Relaxed structures: amorphous SiO2/HfO2 with an oxide layer of 75% Be and 25% La

Each slab has the added oxide between SiO2 below and HfO2 above. Learned potentials melted, quenched and relaxed it. DFT then relaxed only its middle, for up to 12 steps.

A slab (Be6Hf24La2O105Si24), relaxed in r2SCAN:
161
Lattice="10.5 0 0 0 10.5 0 0 0 28" pbc="T T F"
O 8.869 8.301 5.258
O 10.175 5.834 5.379
O 0.759 0.532 5.516
O 6.502 7.397 5.505
O 6.655 10.052 5.508
O 6.299 2.237 5.644
O 0.396 3.266 5.561
O 8.28 4 5.659
O 0.887 8.255 5.82
Si 10.03 7.358 5.946
Si 7.415 8.677 5.902
Si 9.808 4.388 6.054
O 5.803 4.938 6.057
Si 6.811 3.659 6.251
Si 0.844 1.93 6.366
Si 6.358 0.833 6.489
Si 0.954 9.727 6.501
Si 6.037 6.415 6.7
O 2.39 1.992 6.929
O 4.859 0.7 7.205
O 2.43 9.941 7.169
O 4.779 7.23 7.342
O 7.738 0.859 7.388
O 9.678 7.114 7.509
O 7.6 8.695 7.545
O 10.159 9.803 7.523
Si 3.263 0.778 7.64
O 10.222 1.77 7.566
O 9.866 4.404 7.669
O 6.827 3.411 7.848
O 7.197 6.24 7.859
Si 9.21 0.554 8.035
Si 8.287 7.394 8.277
O 2.878 5.903 8.41
O 4.265 3.652 8.666
Si 3.914 7.117 8.685
O 1.651 3.779 9.046
Si 5.842 3.333 9.126
Si 0.07 4.188 9.083
O 3.103 0.945 9.243
O 2.955 8.349 9.164
Si 3.039 4.528 9.264
O 8.899 0.113 9.6
O 5.815 1.817 9.716
O 8.548 7.454 9.829
O 9.917 2.977 9.87
O 10.452 5.527 9.968
O 4.851 6.81 9.976
O 6.498 4.209 10.347
O 0.512 7.997 10.414
Si 2.059 8.378 10.532
Si 9.854 6.865 10.646
Si 2.829 0.784 10.82
O 3.39 4.885 10.857
O 2.089 9.878 11.14
Si 5.778 1.295 11.248
Si 8.563 10.332 11.191
Si 4.016 6.349 11.307
O 7.011 0.29 11.447
O 4.292 0.707 11.59
O 1.952 1.935 11.554
O 2.77 7.351 11.566
Hf 10.322 2.521 11.723
Si 7.007 3.741 11.849
O 9.777 0.688 11.908
O 8.454 3.115 12.027
O 9.333 6.571 12.1
O 8.724 9.051 12.152
O 5.894 2.576 12.261
O 4.938 6.492 12.588
Be 8.529 7.645 12.777
O 6.952 4.947 12.876
Si 6.186 6.16 13.574
O 0.243 2.759 13.685
O 7.256 7.386 13.794
La 3.033 2.34 13.966
O 0.374 5.559 14.092
La 10.387 10.137 14.153
Be 9.435 2.517 14.614
Be 0.474 4.128 14.645
O 8.72 1.173 14.664
O 9.553 7.861 14.699
O 5.557 5.693 14.946
O 1.95 0.652 15.023
Si 0.263 6.783 15.065
Be 7.994 7.991 15.136
O 1.94 3.895 15.239
O 1.642 7.693 15.15
Be 7.501 0.581 15.495
O 5.802 0.758 15.532
O 9.537 3.752 15.524
O 4.333 3.057 15.781
O 7.643 9.387 15.768
Hf 3.127 7.703 16.506
O 10.441 6.204 16.615
O 3.58 9.683 16.622
O 0.053 10.079 16.581
O 5.211 7.768 16.701
O 7.681 6.524 16.771
Hf 5.669 5.737 16.921
Hf 5.714 9.745 16.928
Hf 1.871 0.24 17.045
Hf 5.727 2.255 17.017
Hf 2.783 3.876 17.032
O 6.837 3.981 16.98
O 3.603 5.75 17.018
O 7.59 1.079 17.086
Hf 8.78 4.657 17.068
O 1.427 2.225 17.281
Hf 8.872 10.151 17.721
O 1.968 8.001 18.022
O 5.221 0.675 18.348
O 4.125 2.892 18.261
O 7.077 9.125 18.349
O 9.282 3.302 18.371
O 1.466 4.644 18.524
Hf 0.451 6.836 18.509
O 9.553 8.274 18.485
Hf 7.696 7.268 18.708
Hf 0.462 2.709 18.935
O 6.116 5.982 18.934
O 2.543 0.664 19.018
O 9.231 5.77 19.009
O 9.77 0.711 19.06
Be 3.961 1.488 19.058
O 0.671 1.706 20.709
O 4.175 1.701 20.709
O 7.679 1.705 20.713
O 0.675 6.957 20.721
O 4.177 6.952 20.718
O 7.682 6.954 20.717
O 0.678 4.429 20.917
O 4.174 4.425 20.907
O 7.68 4.428 20.912
O 0.679 9.676 20.909
O 4.18 9.674 20.903
O 7.683 9.677 20.907
Hf 2.429 0.291 21.189
Hf 5.931 0.292 21.192
Hf 9.43 0.296 21.195
Hf 2.428 5.543 21.205
Hf 5.927 5.542 21.198
Hf 9.429 5.546 21.205
Hf 0.676 2.954 22.299
Hf 4.175 2.954 22.294
Hf 7.677 2.956 22.299
Hf 0.679 8.21 22.304
Hf 4.181 8.208 22.299
Hf 7.682 8.208 22.3
O 2.425 1.661 22.66
O 5.926 1.661 22.665
O 9.427 1.663 22.67
O 2.429 4.102 22.732
O 5.924 4.103 22.722
O 9.426 4.105 22.731
O 2.429 6.915 22.675
O 5.932 6.912 22.67
O 9.428 6.916 22.679
O 2.432 9.357 22.722
O 5.93 9.354 22.721
O 9.43 9.359 22.727

A slab (Be6Hf24La2O105Si24), relaxed in r2SCAN:
161
Lattice="10.5 0 0 0 10.5 0 0 0 28" pbc="T T F"
O 4.819 0.511 5.243
O 2.461 5.691 5.406
O 5.513 8.206 5.395
O 7.657 6.452 5.548
O 1.726 8.403 5.51
O 7.354 10.024 5.511
O 10.147 10.12 5.483
O 2.208 0.648 5.571
O 3.628 3.132 5.597
O 5.112 5.533 5.583
O 10.402 6.494 5.777
Si 5.764 9.775 5.838
Si 3.611 1.467 5.919
Si 3.704 4.766 6.009
Si 6.106 6.777 5.986
Si 1.471 6.856 6.044
Si 1.202 9.896 5.989
Si 8.765 9.824 6.327
Si 8.962 6.721 6.518
O 8.879 8.307 6.923
O 5.441 9.821 7.445
O 8.666 0.412 7.517
O 3.866 1.414 7.52
O 3.632 4.993 7.63
O 6.324 6.992 7.592
O 1.096 9.805 7.594
O 8.414 3.063 7.665
O 1.766 6.825 7.653
O 8.94 5.704 7.798
Si 5.03 0.634 8.336
Si 7.987 1.631 8.314
O 6.371 1.542 8.387
Si 3.048 6.274 8.474
Si 8.961 4.293 8.595
O 4.09 7.516 8.673
Si 0.267 10.396 8.819
O 0.04 3.918 8.955
Si 5.67 7.245 9.047
O 0.758 1.332 9.191
O 4.335 0.3 9.718
O 10.121 9.247 9.656
O 8.524 1.466 9.801
Si 0.669 2.801 9.944
O 5.869 5.896 9.944
O 6.419 8.436 9.858
O 8.152 4.516 9.967
O 2.647 5.798 9.953
O 2.191 3.233 10.281
Si 6.932 5.101 10.892
Si 2.495 4.636 11.063
Si 4.439 0.529 11.333
O 10.327 2.747 11.301
Si 9.954 8.953 11.301
Si 6.741 9.022 11.351
O 6.377 3.771 11.596
O 8.352 9.304 11.574
O 5.984 10.429 11.559
O 10.429 7.514 11.707
O 4.553 1.976 11.893
O 1.113 4.961 11.93
O 0.364 10.16 11.885
O 3.117 10.247 11.884
La 8.053 2.08 12.028
O 3.799 4.535 12.023
O 7.578 6.062 12.026
Be 5.012 3.339 12.385
Be 0.23 3.703 12.438
Be 0.266 6.242 12.503
O 6.141 8.096 12.518
Si 1.744 10.489 12.762
O 1.597 1.497 13.243
Si 6.893 6.867 13.303
O 9.883 3.315 13.669
O 10.045 5.862 13.779
O 7.088 1.21 13.956
O 5.778 5.975 14.037
O 2.649 6.821 13.992
O 1.71 9.487 13.995
O 5.32 3.311 14.057
Hf 3.582 5.124 14.059
O 8.009 7.641 14.228
O 2.178 3.855 14.331
Be 5.665 1.789 14.499
Be 9.401 6.994 14.555
Be 9.544 4.587 14.671
Hf 0.919 2.463 14.863
O 8.116 4.903 15.24
La 7.986 10.103 15.198
O 4.799 0.829 15.34
Hf 1.988 8.1 15.312
O 10.054 0.826 15.394
Hf 6.28 4.48 15.625
O 10.368 7.685 15.556
O 4.174 5.047 15.923
O 0.021 4.035 16.059
O 3.546 9.067 16.288
O 6.663 2.757 16.645
Si 4.591 10.318 16.552
O 1.615 1.93 16.751
O 2.018 6.577 16.896
O 6.094 9.642 16.88
O 1.043 9.28 17.088
Hf 0.098 0.561 17.314
O 6.047 5.789 17.274
Hf 0.081 7.167 17.53
O 8.674 0.002 17.564
Si 10.327 3.913 17.663
Hf 3.859 5.816 17.736
O 3.827 0.46 17.919
O 9.437 2.552 17.949
O 8.664 7.784 17.935
O 9.567 5.341 18.047
Hf 7.453 2.344 18.388
O 3.754 3.949 18.434
Hf 2.66 2.33 18.492
Hf 7.558 6.028 18.547
Hf 2.622 9.124 18.53
Hf 7.3 9.343 18.536
O 3.836 7.641 18.63
O 1.084 3.775 18.704
O 1.313 0.646 19.019
O 6.543 0.677 19.071
O 6.909 4.116 19.066
O 6.47 7.614 19.121
O 1.066 7.825 19.094
O 2.479 2.375 20.66
O 7.732 2.376 20.678
O 2.475 5.874 20.66
O 7.727 5.879 20.677
O 2.481 9.388 20.661
O 7.736 9.385 20.678
O 5.206 2.377 20.87
O 10.45 2.375 20.865
O 5.201 5.879 20.864
O 10.447 5.874 20.861
O 5.207 9.38 20.869
O 10.453 9.377 20.866
Hf 1.067 0.627 21.147
Hf 1.063 4.125 21.144
Hf 1.062 7.626 21.143
Hf 6.321 0.628 21.164
Hf 6.317 4.128 21.16
Hf 6.316 7.628 21.161
Hf 3.725 5.877 22.248
Hf 3.729 9.38 22.249
Hf 3.726 2.377 22.251
Hf 8.984 2.373 22.261
Hf 8.981 5.873 22.26
Hf 8.986 9.375 22.261
O 2.436 0.632 22.622
O 7.69 0.628 22.64
O 2.432 4.128 22.617
O 7.686 4.126 22.634
O 2.433 7.629 22.612
O 7.687 7.628 22.634
O 4.876 0.627 22.683
O 10.133 0.624 22.681
O 4.872 4.13 22.678
O 10.129 4.124 22.679
O 4.872 7.628 22.68
O 10.129 7.622 22.676

A slab (Be6Hf24La2O105Si24), relaxed in r2SCAN:
161
Lattice="10.5 0 0 0 10.5 0 0 0 28" pbc="T T F"
O 3.666 2.724 5.347
O 3.032 5.545 5.27
O 1.016 7.548 5.304
O 10.329 9.98 5.495
O 8.821 7.913 5.571
O 4.324 0.111 5.731
O 6.169 8.656 5.695
O 1.853 0.997 5.878
O 6.963 6.157 5.935
O 3.54 8.05 5.932
O 9.912 2.078 5.991
Si 3.625 4.202 6.036
Si 2.386 6.914 5.952
Si 10.304 8.427 5.973
Si 3.38 1.358 6.198
Si 7.364 7.682 6.238
Si 0.332 0.782 6.314
Si 4.714 9.126 6.276
O 7.902 3.769 6.423
O 5.187 4.408 6.404
O 10.488 4.592 6.715
Si 6.7 4.818 6.781
Si 9.413 3.357 6.859
O 2.556 3.998 7.26
O 1.871 6.428 7.436
O 10.494 8.426 7.603
Si 1.29 4.928 7.671
O 3.558 1.579 7.805
O 7.48 7.823 7.838
O 0.295 0.471 7.917
O 4.841 9.188 7.877
O 9.469 2.91 8.419
O 6.757 5.049 8.392
Si 10.331 9.633 8.693
O 4.723 3.605 9.019
O 8.777 9.768 9.1
Si 4.162 2.079 9.185
O 0.842 4.594 9.185
Si 7.764 8.509 9.263
Si 5.069 9.758 9.385
O 5.208 0.869 9.486
Si 6.119 4.205 9.598
Si 10.072 3.69 9.72
O 6.418 9.077 9.912
O 0.715 9.259 9.997
O 6.87 2.913 10.227
O 8.408 7.472 10.317
O 3.926 9.305 10.441
O 3.153 2.229 10.454
O 0.088 2.453 10.647
O 9.089 4.603 10.556
O 5.979 5.201 10.868
Si 0.917 8.992 11.591
O 4.588 7.094 11.741
Si 6.67 2.52 11.805
Si 3.532 2.996 11.846
O 3.567 4.634 11.807
Be 8.284 4.787 11.794
Si 3.824 8.488 11.835
O 7.064 0.96 11.928
Si 8.681 7.627 11.91
Si 4.9 5.561 12.033
O 2.247 8.158 12.02
O 5.07 2.585 12.23
O 10.227 8.052 12.173
O 1.062 10.423 12.307
Hf 0.41 1.763 12.366
O 7.818 8.891 12.47
O 7.589 3.598 12.629
O 8.316 6.186 12.588
O 2.256 2.659 12.81
Si 7.699 10.422 12.997
O 4.438 9.281 13.098
O 9.147 0.612 13.332
O 5.485 5.293 13.522
O 10.419 3.096 13.816
O 0.793 5.938 14.098
O 6.618 10.308 14.236
Be 1.994 6.903 14.42
Si 5.047 9.905 14.46
Hf 1.531 4.063 14.577
O 3.419 6.494 14.588
Be 4.391 5.196 14.719
La 7.635 5.226 14.747
O 4.172 0.716 14.804
Be 10.469 7.119 14.833
O 3.573 3.814 14.979
O 9.033 7.421 15.219
O 1.258 7.96 15.328
La 9.827 1.416 15.455
O 1.606 2.215 15.68
Be 4.271 7.133 15.736
O 4.956 8.723 15.68
O 8.26 3.134 15.987
Hf 3.516 2.074 16.081
O 5.234 5.745 16.056
Be 8.677 8.53 16.223
O 8.594 10.125 16.292
O 1.104 4.675 16.444
O 1.192 10.331 16.86
O 8.186 5.429 17.14
O 3.486 7.35 17.174
Hf 1.698 8.42 17.226
O 4.768 0.404 17.263
O 4.844 3.231 17.375
O 8.357 8.261 17.743
Hf 4.823 8.921 17.836
Hf 8.292 3.413 17.895
O 9.736 1.771 17.958
Hf 4.835 5.252 17.976
O 0.571 7.122 18.086
Hf 8.312 10.428 18.243
O 2.859 1.825 18.263
Hf 1.122 5.264 18.253
O 5.88 7.093 18.325
Hf 1.066 0.942 18.432
O 7.091 1.776 18.363
Hf 5.074 1.683 18.647
Hf 7.789 6.619 18.575
O 3.03 4.778 18.808
O 3.033 9.364 18.758
O 9.951 4.34 18.887
O 6.589 4.518 18.883
O 6.446 9.716 18.892
O 10.132 9.88 18.954
O 1.267 0.496 20.501
O 4.774 0.498 20.496
O 8.277 0.492 20.505
O 1.263 5.744 20.501
O 4.773 5.743 20.497
O 8.269 5.743 20.501
O 1.268 3.219 20.69
O 4.77 3.222 20.69
O 8.268 3.215 20.69
O 1.272 8.472 20.692
O 4.776 8.473 20.681
O 8.278 8.468 20.692
Hf 3.018 4.339 20.983
Hf 6.522 4.34 20.984
Hf 10.017 4.338 20.983
Hf 3.025 9.591 20.979
Hf 6.528 9.591 20.979
Hf 10.024 9.591 20.99
Hf 1.27 1.755 22.082
Hf 4.772 1.756 22.079
Hf 8.27 1.754 22.085
Hf 1.268 7.005 22.081
Hf 4.771 7.008 22.074
Hf 8.271 7.003 22.083
O 3.026 0.467 22.447
O 6.522 0.467 22.448
O 3.019 5.719 22.447
O 10.025 0.466 22.462
O 3.019 2.908 22.51
O 6.519 2.908 22.514
O 10.018 2.906 22.51
O 6.522 5.718 22.453
O 10.019 5.714 22.453
O 3.025 8.158 22.504
O 6.519 8.159 22.504
O 10.021 8.156 22.517

A slab (Be6Hf24La2O105Si24), relaxed in r2SCAN:
161
Lattice="10.5 0 0 0 10.5 0 0 0 28" pbc="T T F"
O 9.397 2.346 5.155
O 0.727 4.237 5.189
O 8.346 4.826 5.162
O 1.41 1.772 5.625
Si 9.644 3.925 5.557
O 10.32 10.194 5.646
O 3.377 3.662 5.832
O 6.551 6.678 5.769
Si 10.37 1.303 5.941
Si 1.814 3.294 6.035
O 2.364 9.515 6.15
Si 7.235 5.285 6.279
O 6.019 4.172 6.424
O 4.699 8.564 6.374
Si 0.819 9.331 6.601
O 4.219 6.012 6.694
Si 4.443 4.417 6.816
Si 5.361 7.169 6.761
O 0.429 7.787 6.929
O 9.6 4.135 7.144
Si 3.451 9.07 7.278
O 9.992 1.498 7.523
O 1.483 3.366 7.633
O 7.773 5.666 7.788
O 2.749 7.837 8.116
O 0.869 9.965 8.101
O 4.112 3.984 8.341
Si 0.24 4.218 8.262
Si 1.226 7.245 8.278
O 5.928 7.349 8.289
O 4.053 10.207 8.281
O 0.948 5.666 8.374
Si 10.428 0.563 8.776
Si 7.333 6.803 8.789
O 8.46 7.924 8.788
O 0.484 7.865 9.61
O 9.377 10.077 9.601
Si 4.417 0.36 9.745
O 10.049 3.865 9.66
O 3.588 1.762 9.78
Si 4.034 3.33 9.782
Si 9.504 8.474 9.896
O 0.641 1.342 10.024
O 7.143 6.143 10.237
O 5.92 0.86 10.295
O 5.558 3.439 10.322
O 2.999 4.221 10.631
O 3.985 9.612 10.68
O 8.026 2.627 10.836
O 3.274 6.861 10.833
Si 6.431 2.274 11.039
Si 9.322 3.584 11.07
O 8.971 7.739 11.307
Si 8.079 6.373 11.523
Si 3.519 8.321 11.503
Si 0.651 1.316 11.689
Si 2.999 5.451 11.691
O 8.964 5.022 11.781
O 10.451 2.884 12.059
O 10.173 0.21 12.276
O 2.197 8.695 12.313
O 2.054 1.313 12.449
O 4.476 5.381 12.52
O 1.591 5.49 12.485
Be 5.424 6.598 12.48
O 6.071 2.445 12.609
O 4.777 8.033 12.58
O 6.973 6.51 12.702
O 2.957 3.538 13.328
Be 2.7 1.942 13.725
Be 10.225 10.341 13.742
Hf 4.911 3.589 13.771
Hf 1.074 4.041 13.854
Si 2.208 8.852 13.933
Be 4.821 8.963 13.886
O 0.686 9.248 14.322
O 3.534 9.705 14.315
O 2.228 7.444 14.708
O 4.153 2.008 14.757
O 9.611 0.651 14.876
O 5.94 8.937 14.876
O 1.619 2.265 14.971
O 9.831 3.334 15.034
La 7.325 7.136 15.011
O 5.637 4.818 15.165
Hf 0.32 7.232 15.337
Be 0.007 1.893 15.414
O 1.251 5.248 15.376
O 9.177 5.723 15.593
O 9.125 8.487 15.625
Be 3.065 2.409 15.909
Si 9.241 4.22 16.293
La 4.98 10.356 16.511
Hf 9.107 10.348 16.657
O 3.388 3.87 16.769
O 7.273 0.746 17.014
O 10.36 1.558 16.974
O 3.306 1.414 17.09
O 7.967 3.576 17.092
Hf 5.171 5.166 17.115
O 6.719 6.482 17.077
O 3.571 6.403 17.164
O 0.651 6.997 17.213
O 3.015 9.351 17.443
O 10.388 4.225 17.523
Hf 1.838 5.148 17.457
O 0.338 9.647 17.575
O 5.488 3.577 18.31
O 5.391 8.739 18.333
O 8.526 8.899 18.287
Si 1.769 9.961 18.271
Hf 7.096 2.162 18.433
Hf 3.732 2.535 18.621
Hf 0.18 2.474 18.66
Hf 7.002 7.581 18.725
Hf 3.586 7.716 18.719
O 1.927 3.535 18.83
Hf 10.296 7.887 18.792
O 1.72 0.918 19.06
O 5.322 1.178 19.06
O 8.873 1.482 19.149
O 1.946 6.238 19.189
O 5.251 6.295 19.179
O 8.841 6.503 19.195
O 1.738 8.794 19.403
O 0.063 2.274 20.794
O 3.569 2.271 20.791
O 7.069 2.272 20.792
O 0.061 7.526 20.806
O 3.568 7.522 20.803
O 7.069 7.524 20.805
O 0.071 4.999 20.999
O 3.571 4.997 20.995
O 7.072 4.997 20.997
O 0.07 10.246 20.992
O 3.57 10.244 20.989
O 7.071 10.244 20.992
Hf 1.82 0.86 21.275
Hf 5.322 0.859 21.275
Hf 8.82 0.862 21.277
Hf 1.821 6.112 21.289
Hf 5.322 6.111 21.288
Hf 8.82 6.115 21.292
Hf 0.071 3.523 22.381
Hf 3.571 3.522 22.378
Hf 7.072 3.521 22.38
Hf 0.069 8.779 22.387
Hf 3.57 8.777 22.384
Hf 7.07 8.777 22.386
O 1.819 2.229 22.745
O 5.32 2.228 22.747
O 8.819 2.229 22.752
O 1.824 4.669 22.811
O 5.321 4.668 22.81
O 8.822 4.67 22.813
O 1.818 7.483 22.759
O 5.319 7.482 22.76
O 8.818 7.483 22.767
O 1.821 9.924 22.806
O 5.319 9.924 22.806
O 8.821 9.926 22.809

A slab (Be6Hf24La2O105Si24), relaxed in r2SCAN:
161
Lattice="10.5 0 0 0 10.5 0 0 0 28" pbc="T T F"
O 9.19 0.723 5.306
O 6.332 1.3 5.285
O 3.861 0.31 5.448
O 1.359 10.039 5.532
O 3.289 8.157 5.712
O 3.444 5.372 5.864
Si 7.74 1.018 6.059
Si 4.929 1.329 6.139
Si 2.856 9.693 6.094
Si 10.483 0.13 6.177
O 4.402 2.863 6.219
Si 3.821 6.833 6.491
O 5.456 6.79 6.508
Si 3.469 4.04 6.814
O 7.414 4.981 6.778
O 7.447 10.14 6.841
O 1.947 3.514 6.864
O 8.003 7.577 6.874
O 0.426 1.409 7.047
O 7.867 2.301 7.046
O 9.841 3.925 7.012
O 9.927 9.384 7.05
Si 6.879 6.454 7.203
Si 0.567 2.962 7.438
Si 8.284 3.799 7.474
Si 8.409 9.022 7.479
O 5.157 0.792 7.672
O 3.045 9.826 7.725
O 3.082 6.84 7.969
O 3.98 4.497 8.319
O 5.314 8.679 8.492
Si 4.472 10.071 8.498
O 6.716 6.516 8.822
O 0.556 2.949 9.056
O 8.104 3.951 9.065
Si 3.348 5.749 9.132
O 8.279 9.181 9.071
Si 5.676 7.468 9.592
O 3.019 2.497 9.826
O 4.465 0.318 9.937
O 5.633 2.939 9.9
O 2.113 5.043 9.914
Si 1.732 3.441 10.066
O 4.385 6.564 10.079
Si 7.051 3.667 10.331
Si 4.44 1.914 10.381
Si 9.158 8.824 10.405
O 0.192 9.447 10.359
O 9.3 7.249 10.62
O 6.462 7.771 10.97
O 6.932 5.085 11.139
O 7.495 2.584 11.469
O 1.219 3.219 11.587
O 2.677 9.229 11.573
Si 1.043 9.321 11.73
O 8.518 9.604 11.704
Si 7.006 6.518 11.903
O 4.279 1.763 11.981
Be 9.828 6.88 12.037
O 0.404 5.629 12.43
O 1.017 0.198 12.622
O 0.529 8 12.569
Si 0.363 4.039 12.68
Be 3.366 8.493 12.746
O 9.349 3.564 12.8
O 8.341 6.795 12.84
Hf 2.973 0.615 12.912
Si 8.095 2.587 12.962
O 5.943 6.564 13.137
O 2.953 7.063 13.124
Be 1.356 6.743 13.199
Si 8.307 9.976 13.261
O 8.428 1.083 13.409
O 3.943 9.583 13.72
O 6.872 9.403 13.809
O 4.011 4.254 14.073
O 7.198 3.192 14.202
O 0.952 3.668 14.16
Hf 4.317 6.074 14.225
O 9.275 9.183 14.319
O 3.035 1.652 14.621
Hf 7.509 7.559 14.699
O 1.165 6.204 14.816
Be 0.145 9.55 14.984
Be 3.844 3.105 15.084
Be 0.697 4.797 15.214
O 0.463 0.472 15.432
O 5.86 6.586 15.551
La 5.332 10.432 15.555
Hf 1.279 2.207 15.678
O 8.931 6.693 15.715
Si 6.811 2.899 15.754
O 5.199 2.74 15.918
O 1.108 8.608 15.867
O 3.315 6.747 16.075
Si 1.702 7.115 16.082
O 7.305 1.424 16.273
O 2.863 3.458 16.347
O 6.993 8.776 16.413
O 0.208 4.098 16.485
O 7.425 3.887 16.886
O 4.307 8.984 16.98
Hf 5.076 6.996 17.314
O 1.023 6.577 17.454
O 0.792 1.814 17.598
Hf 9.528 6.512 17.555
O 3.77 1.126 17.781
Hf 3.98 3.142 17.947
O 7.219 6.619 17.9
O 5.026 5.101 18.07
La 0.546 10.038 18.068
O 8.732 10.402 18.207
Hf 7.55 1.466 18.327
Hf 7.418 8.835 18.329
Hf 0.333 3.555 18.417
O 6.172 0.009 18.546
Hf 7.088 4.762 18.657
O 9.197 4.978 18.701
Hf 4.121 9.921 18.746
O 9.294 8.034 18.831
O 5.969 2.857 18.94
O 9.13 2.555 19.011
O 2.281 3.377 19.021
O 5.539 8.13 19.017
O 2.351 9.009 18.992
O 0.489 1.272 20.611
O 3.986 1.273 20.613
O 7.488 1.272 20.613
O 0.49 6.523 20.616
O 3.987 6.522 20.617
O 7.485 6.524 20.616
O 0.487 3.794 20.804
O 3.987 3.795 20.809
O 7.488 3.795 20.807
O 0.487 9.044 20.807
O 3.99 9.047 20.806
O 7.486 9.044 20.81
Hf 2.237 2.677 21.097
Hf 5.737 2.677 21.097
Hf 9.237 2.676 21.097
Hf 2.238 7.927 21.1
Hf 5.736 7.926 21.103
Hf 9.237 7.926 21.101
Hf 0.488 0.011 22.193
Hf 3.989 0.011 22.194
Hf 7.488 0.01 22.196
Hf 0.488 5.26 22.195
Hf 3.987 5.261 22.198
Hf 7.487 5.261 22.196
O 2.236 1.3 22.57
O 5.738 1.295 22.564
O 9.237 1.296 22.566
O 2.235 4.109 22.624
O 5.738 4.105 22.626
O 9.238 4.107 22.624
O 5.734 6.546 22.572
O 9.238 6.547 22.57
O 2.237 6.551 22.572
O 2.239 9.361 22.623
O 5.737 9.355 22.631
O 9.238 9.357 22.627

A slab (Be6Hf24La2O105Si24), relaxed in r2SCAN:
161
Lattice="10.5 0 0 0 10.5 0 0 0 28" pbc="T T F"
O 3.067 4.83 5.406
O 5.625 4.54 5.526
O 4.667 7.1 5.474
O 2.52 8.545 5.601
O 5.421 1.825 5.786
O 1.335 2.779 5.815
Si 4.436 5.567 5.92
O 0.04 7.7 5.935
O 4.965 9.688 5.918
O 0.708 10.421 5.858
O 9.241 5.176 6.046
Si 4.02 8.399 6.21
O 3.071 0.876 6.307
O 7.597 3.036 6.285
Si 1.106 8.886 6.318
Si 1.522 1.25 6.421
Si 5.995 3.208 6.391
Si 2.011 4.146 6.448
Si 4.64 0.647 6.552
Si 10.241 6.297 6.714
O 1.077 5.396 6.902
Si 8.636 4.002 7.016
O 4.352 5.691 7.541
O 9.753 3.099 7.757
O 2.792 3.655 7.801
O 3.855 8.33 7.84
O 5.402 3.393 7.915
O 1.316 8.785 7.945
O 1.115 1.322 7.966
O 5.012 0.699 8.136
O 9.558 6.74 8.133
O 7.817 4.798 8.172
Si 4.153 4.334 8.4
Si 10.461 2.067 8.774
Si 2.661 8.774 8.862
Si 8.626 5.834 9.101
O 9.371 0.992 9.373
O 2.899 10.251 9.426
Si 4.357 0.429 9.567
O 4.113 4.462 9.974
O 9.744 5.061 9.982
O 0.68 2.705 10.091
O 7.672 6.676 10.123
O 2.654 7.818 10.159
O 5.4 9.814 10.185
O 4.231 1.702 10.473
Si 9.224 0.361 10.848
O 9.828 9.355 10.923
O 7.676 0.288 11.334
Si 0.025 5.435 11.337
O 1.575 5.892 11.368
O 5.548 5.9 11.39
Si 4.807 4.449 11.461
Si 6.837 6.798 11.524
Si 6.272 9.959 11.511
Be 5.137 1.893 11.626
Si 2.325 7.306 11.644
Si 0.541 2.636 11.713
O 5.827 3.225 11.809
O 9.945 1.38 11.934
O 9.771 6.781 11.865
O 6.611 8.408 11.916
O 10.41 4.075 12.195
Si 10.113 8.325 12.154
O 1.244 8.345 12.395
O 5.429 0.517 12.469
O 1.823 2.425 12.619
O 3.678 4.432 12.584
O 3.58 7.232 12.654
O 7.496 6.427 12.965
Be 2.726 3.507 13.245
O 9.339 8.88 13.458
La 7.83 2.019 13.873
O 8.229 4.019 13.933
Be 8.393 5.462 13.904
Si 3.852 7.475 14.26
Hf 7.599 8.025 14.346
O 6.611 9.707 14.323
O 3.414 9.013 14.459
Hf 4.824 0.065 14.573
La 0.927 10.052 14.632
O 9.05 6.498 14.831
O 2.885 1.086 14.853
O 2.857 3.728 14.87
O 5.367 7.184 14.857
O 9.777 1.164 14.971
O 5.736 1.774 15.058
O 2.818 6.465 15.088
Be 3.474 5.06 15.423
Si 2.756 2.382 15.79
Be 1.541 6.685 16.041
O 0.639 7.926 16.204
O 7.659 7.93 16.405
O 4.503 5.12 16.55
O 0.771 5.453 16.621
O 4.811 10.292 16.558
O 7.843 2.604 16.679
O 7.792 0.156 16.792
O 1.449 2.441 16.782
O 7.697 5.404 16.842
Hf 9.503 6.614 16.823
O 0.646 10.468 16.806
Hf 9.555 1.339 16.983
O 3.903 2.343 16.993
Hf 6.018 6.511 16.961
Hf 6.12 1.491 17.055
O 2.635 8.301 18.021
Be 2.52 1.772 18.056
O 5.835 8.146 18.146
O 9.746 2.953 18.248
Hf 7.899 3.978 18.239
O 9.49 8.132 18.239
Hf 0.818 9.143 18.209
Hf 7.738 9.297 18.215
Hf 0.936 4.199 18.277
Hf 4.213 9.426 18.283
O 6.025 2.999 18.406
Hf 4.202 4.093 18.361
O 9.571 5.436 18.648
O 9.467 0.153 18.728
O 2.61 0.34 18.669
O 2.593 5.441 18.712
O 5.913 5.508 18.72
O 6.058 0.206 18.751
O 2.513 2.994 18.941
O 0.793 4.319 20.369
O 4.29 4.317 20.371
O 7.79 4.318 20.369
O 0.792 9.569 20.368
O 4.29 9.567 20.369
O 7.792 9.568 20.366
O 0.793 1.596 20.562
O 4.292 1.595 20.563
O 7.791 1.595 20.562
O 0.792 6.845 20.563
O 4.292 6.844 20.566
O 7.793 6.844 20.562
Hf 2.541 0.482 20.853
Hf 6.041 0.482 20.852
Hf 9.542 0.482 20.851
Hf 2.541 5.731 20.855
Hf 6.041 5.731 20.854
Hf 9.542 5.731 20.853
Hf 7.792 8.317 21.95
Hf 0.793 3.067 21.952
Hf 4.292 3.067 21.953
Hf 7.792 3.067 21.953
Hf 0.792 8.319 21.953
Hf 4.293 8.317 21.953
O 2.539 4.362 22.329
O 6.041 4.363 22.328
O 9.541 4.361 22.325
O 2.54 9.612 22.326
O 6.043 9.613 22.325
O 9.54 9.611 22.323
O 2.543 1.92 22.377
O 6.042 1.921 22.377
O 9.541 1.92 22.376
O 2.542 7.171 22.378
O 6.043 7.172 22.376
O 9.542 7.17 22.377
